Relaxed structures from a DFT study of HCl adsorbed on Mo(110) precovered with 8.0 N per nm²

They can include metastable forms and reference structures, such as a clean host or a free molecule. Learned potentials proposed many of the starting structures, and made any amorphous part.

A slab (ClHMo64N9), relaxed in rev-vdW-DF2 with the first 32 atoms held:
75
Lattice="10.9074 0 0 -3.6358 10.2836 0 0 0 22.5" pbc="T T F"
Mo 0 0 6
Mo 2.727 0 6
Mo 5.454 0 6
Mo 8.181 0 6
Mo -0.909 2.571 6
Mo 1.818 2.571 6
Mo 4.545 2.571 6
Mo 7.272 2.571 6
Mo -1.818 5.142 6
Mo 0.909 5.142 6
Mo 3.636 5.142 6
Mo 6.363 5.142 6
Mo -2.727 7.713 6
Mo 0 7.713 6
Mo 2.727 7.713 6
Mo 5.454 7.713 6
Mo 0.909 1.285 8.226
Mo 3.636 1.285 8.226
Mo 6.363 1.285 8.226
Mo 9.089 1.285 8.226
Mo 0 3.856 8.226
Mo 2.727 3.856 8.226
Mo 5.454 3.856 8.226
Mo 8.181 3.856 8.226
Mo -0.909 6.427 8.226
Mo 1.818 6.427 8.226
Mo 4.545 6.427 8.226
Mo 7.272 6.427 8.226
Mo -1.818 8.998 8.226
Mo 0.909 8.998 8.226
Mo 3.636 8.998 8.226
Mo 6.363 8.998 8.226
Mo 0.01 0.005 10.395
Mo 5.459 0.004 10.449
Mo 7.3 2.527 10.434
Mo 1.792 2.615 10.428
Mo 3.632 5.139 10.446
Mo 9.08 5.135 10.392
Mo -0.004 7.741 10.439
Mo 2.727 7.714 10.447
Mo 5.46 7.685 10.444
Mo 2.724 0.007 10.498
Mo 8.207 0.004 10.461
Mo 4.546 2.571 10.464
Mo 0.886 5.137 10.459
Mo 6.363 5.134 10.495
Mo 8.179 7.712 10.533
Mo 9.997 2.573 10.558
Mo 3.606 1.356 12.547
Mo 5.48 3.782 12.547
Mo 1.804 6.477 12.606
Mo 3.65 8.951 12.608
Mo 9.263 0.994 12.736
Mo 1.017 1.607 12.731
Mo 8.065 3.523 12.741
Mo -0.167 4.14 12.727
Mo 7.421 6.183 12.71
Mo -0.797 6.738 12.693
Mo 6.254 8.69 12.709
Mo -1.974 9.249 12.729
Mo 6.376 1.177 12.85
Mo 2.709 3.96 12.841
Mo 4.53 6.336 12.816
Mo 0.917 9.091 12.825
N 9.073 5.15 13.338
N -3.618 10.275 13.389
N 2.744 7.7 13.742
N 4.878 0.504 13.832
N 7.913 1.909 13.819
N 1.179 3.22 13.813
N 4.2 4.649 13.822
N 6.07 7.091 13.814
N -0.62 8.325 13.797
H 6.306 5.785 15.544
Cl 6.806 4.733 16.133

A slab (ClHMo64N9), relaxed in rev-vdW-DF2 with the first 32 atoms held:
75
Lattice="10.9074 0 0 -3.6358 10.2836 0 0 0 22.5" pbc="T T F"
Mo 0 0 6
Mo 2.727 0 6
Mo 5.454 0 6
Mo 8.181 0 6
Mo -0.909 2.571 6
Mo 1.818 2.571 6
Mo 4.545 2.571 6
Mo 7.272 2.571 6
Mo -1.818 5.142 6
Mo 0.909 5.142 6
Mo 3.636 5.142 6
Mo 6.363 5.142 6
Mo -2.727 7.713 6
Mo 0 7.713 6
Mo 2.727 7.713 6
Mo 5.454 7.713 6
Mo 0.909 1.285 8.226
Mo 3.636 1.285 8.226
Mo 6.363 1.285 8.226
Mo 9.089 1.285 8.226
Mo 0 3.856 8.226
Mo 2.727 3.856 8.226
Mo 5.454 3.856 8.226
Mo 8.181 3.856 8.226
Mo -0.909 6.427 8.226
Mo 1.818 6.427 8.226
Mo 4.545 6.427 8.226
Mo 7.272 6.427 8.226
Mo -1.818 8.998 8.226
Mo 0.909 8.998 8.226
Mo 3.636 8.998 8.226
Mo 6.363 8.998 8.226
Mo -0.005 0.028 10.44
Mo 2.726 0.001 10.447
Mo 1.824 2.574 10.448
Mo 7.282 2.576 10.392
Mo 3.665 5.098 10.432
Mo 9.064 5.186 10.43
Mo -0.005 7.709 10.448
Mo 5.443 7.707 10.395
Mo 1.823 10.256 10.438
Mo -0.911 2.578 10.499
Mo 4.571 2.574 10.459
Mo 0.912 5.143 10.464
Mo 2.728 7.706 10.498
Mo 8.156 7.708 10.461
Mo 4.543 10.282 10.536
Mo 6.36 5.145 10.559
Mo -0.028 3.931 12.548
Mo 1.842 6.357 12.541
Mo 3.649 1.239 12.605
Mo -1.832 9.046 12.607
Mo 6.258 0.985 12.697
Mo 8.936 1.537 12.729
Mo 5.631 3.568 12.731
Mo 8.292 4.18 12.732
Mo 4.427 6.096 12.743
Mo 7.099 6.711 12.733
Mo 3.789 8.751 12.726
Mo 6.471 9.302 12.697
Mo 0.916 1.377 12.824
Mo 2.74 3.747 12.845
Mo 0.9 8.915 12.816
Mo -0.925 6.533 12.851
N 7.293 2.566 13.389
N 5.434 7.717 13.37
N -0.902 10.278 13.741
N 10.288 0.609 13.797
N 1.243 3.073 13.829
N 4.281 4.473 13.811
N 8.454 5.794 13.814
N 0.564 7.228 13.848
N 2.43 9.677 13.791
H 1.647 7.045 15.345
Cl 2.758 6.752 16.004

A slab (ClHMo64N9), relaxed in rev-vdW-DF2 with the first 32 atoms held:
75
Lattice="10.9074 0 0 -3.6358 10.2836 0 0 0 22.5" pbc="T T F"
Mo 0 0 6
Mo 2.727 0 6
Mo 5.454 0 6
Mo 8.181 0 6
Mo -0.909 2.571 6
Mo 1.818 2.571 6
Mo 4.545 2.571 6
Mo 7.272 2.571 6
Mo -1.818 5.142 6
Mo 0.909 5.142 6
Mo 3.636 5.142 6
Mo 6.363 5.142 6
Mo -2.727 7.713 6
Mo 0 7.713 6
Mo 2.727 7.713 6
Mo 5.454 7.713 6
Mo 0.909 1.285 8.226
Mo 3.636 1.285 8.226
Mo 6.363 1.285 8.226
Mo 9.089 1.285 8.226
Mo 0 3.856 8.226
Mo 2.727 3.856 8.226
Mo 5.454 3.856 8.226
Mo 8.181 3.856 8.226
Mo -0.909 6.427 8.226
Mo 1.818 6.427 8.226
Mo 4.545 6.427 8.226
Mo 7.272 6.427 8.226
Mo -1.818 8.998 8.226
Mo 0.909 8.998 8.226
Mo 3.636 8.998 8.226
Mo 6.363 8.998 8.226
Mo 0 0.003 10.45
Mo 8.175 0.028 10.441
Mo -0.903 2.575 10.448
Mo 4.555 2.574 10.393
Mo 0.936 5.098 10.428
Mo 6.337 5.186 10.43
Mo 2.717 7.707 10.394
Mo 8.176 7.711 10.449
Mo -0.906 10.254 10.441
Mo 5.453 0 10.533
Mo 1.842 2.576 10.461
Mo 7.271 2.577 10.496
Mo -1.818 5.142 10.463
Mo 0.004 7.705 10.498
Mo 5.427 7.707 10.457
Mo 3.636 5.14 10.556
Mo 8.152 3.928 12.546
Mo -0.88 6.358 12.546
Mo 0.923 1.242 12.617
Mo 6.346 9.041 12.601
Mo 3.529 0.983 12.686
Mo 6.214 1.539 12.724
Mo 2.902 3.577 12.727
Mo 5.568 4.189 12.733
Mo 1.706 6.105 12.732
Mo 4.37 6.717 12.733
Mo 1.057 8.75 12.735
Mo 3.74 9.305 12.7
Mo 9.097 1.379 12.827
Mo 0.016 3.752 12.846
Mo 7.258 6.534 12.845
Mo -1.834 8.91 12.821
N 4.567 2.567 13.359
N 2.704 7.722 13.382
N -3.597 10.237 13.735
N 7.562 0.613 13.799
N 9.428 3.076 13.829
N 1.55 4.491 13.811
N 5.724 5.799 13.816
N -2.152 7.213 13.827
N -0.292 9.677 13.814
H 2.721 0.413 15.535
Cl 2.222 1.484 16.096

A slab (ClHMo64N9), relaxed in rev-vdW-DF2 with the first 32 atoms held:
75
Lattice="10.9074 0 0 -3.6358 10.2836 0 0 0 22.5" pbc="T T F"
Mo 0 0 6
Mo 2.727 0 6
Mo 5.454 0 6
Mo 8.181 0 6
Mo -0.909 2.571 6
Mo 1.818 2.571 6
Mo 4.545 2.571 6
Mo 7.272 2.571 6
Mo -1.818 5.142 6
Mo 0.909 5.142 6
Mo 3.636 5.142 6
Mo 6.363 5.142 6
Mo -2.727 7.713 6
Mo 0 7.713 6
Mo 2.727 7.713 6
Mo 5.454 7.713 6
Mo 0.909 1.285 8.226
Mo 3.636 1.285 8.226
Mo 6.363 1.285 8.226
Mo 9.089 1.285 8.226
Mo 0 3.856 8.226
Mo 2.727 3.856 8.226
Mo 5.454 3.856 8.226
Mo 8.181 3.856 8.226
Mo -0.909 6.427 8.226
Mo 1.818 6.427 8.226
Mo 4.545 6.427 8.226
Mo 7.272 6.427 8.226
Mo -1.818 8.998 8.226
Mo 0.909 8.998 8.226
Mo 3.636 8.998 8.226
Mo 6.363 8.998 8.226
Mo 8.161 0.029 10.408
Mo 7.273 2.571 10.413
Mo 0.919 5.101 10.431
Mo -1.818 5.153 10.441
Mo 0.029 7.713 10.439
Mo 2.742 7.709 10.37
Mo 0.013 0.003 10.476
Mo -0.9 2.556 10.452
Mo 1.782 2.559 10.526
Mo 4.524 2.588 10.5
Mo 3.634 5.155 10.514
Mo 6.359 5.166 10.454
Mo -2.726 7.721 10.462
Mo 5.452 7.726 10.497
Mo -0.892 10.265 10.48
Mo 1.838 10.266 10.515
Mo 6.33 1.516 12.62
Mo 8.154 3.913 12.602
Mo -0.891 6.4 12.578
Mo 6.336 9.068 12.558
Mo 0.908 1.287 12.733
Mo 9.092 1.377 12.719
Mo 2.775 3.551 12.749
Mo 5.618 4.224 12.701
Mo 1.757 6.1 12.686
Mo 4.403 6.688 12.722
Mo 1.103 8.684 12.693
Mo 3.738 9.299 12.726
Mo 3.563 0.867 12.758
N 4.593 2.554 12.79
Mo -0.061 3.857 12.815
Mo -1.812 8.884 12.844
Mo 7.304 6.552 12.872
N 2.748 7.69 13.418
N -1.811 5.161 13.731
N 7.647 0.599 13.81
N 1.441 4.591 13.827
N 5.736 5.783 13.833
N -0.241 9.494 13.82
N 7.594 8.248 13.865
N -0.465 2.189 13.98
Cl 2.4 1.886 14.736
H -0.505 2.251 15.004

A slab (Mo64N9), relaxed in rev-vdW-DF2 with the first 32 atoms held:
73
Lattice="10.9074 0 0 -3.6358 10.2836 0 0 0 22.5" pbc="T T F"
Mo 0 0 6
Mo 2.727 0 6
Mo 5.454 0 6
Mo 8.181 0 6
Mo -0.909 2.571 6
Mo 1.818 2.571 6
Mo 4.545 2.571 6
Mo 7.272 2.571 6
Mo -1.818 5.142 6
Mo 0.909 5.142 6
Mo 3.636 5.142 6
Mo 6.363 5.142 6
Mo -2.727 7.713 6
Mo 0 7.713 6
Mo 2.727 7.713 6
Mo 5.454 7.713 6
Mo 0.909 1.285 8.226
Mo 3.636 1.285 8.226
Mo 6.363 1.285 8.226
Mo 9.089 1.285 8.226
Mo 0 3.856 8.226
Mo 2.727 3.856 8.226
Mo 5.454 3.856 8.226
Mo 8.181 3.856 8.226
Mo -0.909 6.427 8.226
Mo 1.818 6.427 8.226
Mo 4.545 6.427 8.226
Mo 7.272 6.427 8.226
Mo -1.818 8.998 8.226
Mo 0.909 8.998 8.226
Mo 3.636 8.998 8.226
Mo 6.363 8.998 8.226
Mo -0.005 0.029 10.441
Mo 2.727 0 10.448
Mo 1.823 2.574 10.448
Mo 7.281 2.575 10.394
Mo 3.663 5.097 10.429
Mo 9.062 5.187 10.429
Mo -0.005 7.71 10.448
Mo 5.444 7.708 10.394
Mo 1.823 10.255 10.441
Mo 8.181 0 10.534
Mo -0.912 2.579 10.497
Mo 4.57 2.575 10.46
Mo 0.909 5.142 10.462
Mo 2.729 7.705 10.497
Mo 8.156 7.708 10.46
Mo 6.363 5.142 10.556
Mo -0.029 3.928 12.545
Mo 1.847 6.356 12.545
Mo 3.65 1.239 12.607
Mo -1.832 9.045 12.606
Mo 6.257 0.982 12.7
Mo 8.937 1.538 12.727
Mo 5.627 3.571 12.734
Mo 8.292 4.183 12.733
Mo 4.434 6.1 12.733
Mo 7.099 6.713 12.733
Mo 3.788 8.746 12.727
Mo 6.469 9.302 12.699
Mo 0.917 1.377 12.825
Mo 2.742 3.751 12.846
Mo -0.924 6.533 12.846
Mo 0.901 8.907 12.826
N 7.292 2.567 13.383
N 5.434 7.717 13.379
N 2.727 0 13.741
N 10.287 0.61 13.797
N 1.245 3.075 13.828
N 4.275 4.488 13.816
N 8.45 5.795 13.816
N 0.573 7.208 13.829
N 2.438 9.675 13.798
